Relaxed structures from a DFT study of gaseous AsClBr; name: bromochloroarsenic

They can include metastable forms and fragments. An ion may have rearranged or come apart. Learned potentials proposed many of the starting structures.

The neutral form of AsClBr (1 As, 1 Br and 1 Cl atoms, doublet), relaxed in ωB97X-D3(BJ):
3
pbc="F F F"
As -0.548 0.262 -0.735
Cl -0.805 0.763 1.341
Br 1.354 -1.025 -0.606

The cation of AsClBr (1 As, 1 Br and 1 Cl atoms, charge +1, singlet), relaxed in ωB97X-D3(BJ):
3
pbc="F F F"
As -0.472 0.212 -0.722
Cl -0.884 0.787 1.218
Br 1.356 -0.999 -0.496

The anion of AsClBr (1 As, 1 Br and 1 Cl atoms, charge -1, singlet), relaxed in ωB97X-D3(BJ):
3
pbc="F F F"
As -0.549 0.245 -0.827
Cl -0.896 0.833 1.331
Br 1.445 -1.078 -0.504
